Relaxed crystal structures

Co3Sn4 (C2/m), relaxed in r2SCAN:
{"group": "C2/m", "cell": {"a": 12.385, "b": 3.99, "c": 5.271, "beta": 105.34}, "sites": [["Co", "2a", 0, 0, 0], ["Co", "4i", 0.2205, 0, 0.3632], ["Sn", "4i", 0.1692, 0, 0.8276], ["Sn", "4i", 0.4346, 0, 0.6961]]}

La3Mn4Sn4 (Immm), relaxed in r2SCAN:
{"group": "Immm", "cell": {"a": 4.711, "b": 7.553, "c": 15.347}, "sites": [["La", "2a", 0, 0, 0], ["La", "4j", 0.5, 0, 0.3733], ["Mn", "8l", 0, 0.3156, 0.3273], ["Sn", "4h", 0, 0.1954, 0.5], ["Sn", "4i", 0, 0, 0.2177]]}

FeSn2 (P6222), relaxed in r2SCAN:
{"group": "P6_222", "cell": {"a": 5.401, "c": 13.97}, "sites": [["Fe", "3c", 0.5, 0, 0], ["Fe", "3a", 0, 0, 0], ["Sn", "6f", 0.5, 0, 0.3921], ["Sn", "6j", 0.1649, 0.3298, 0.5]]}
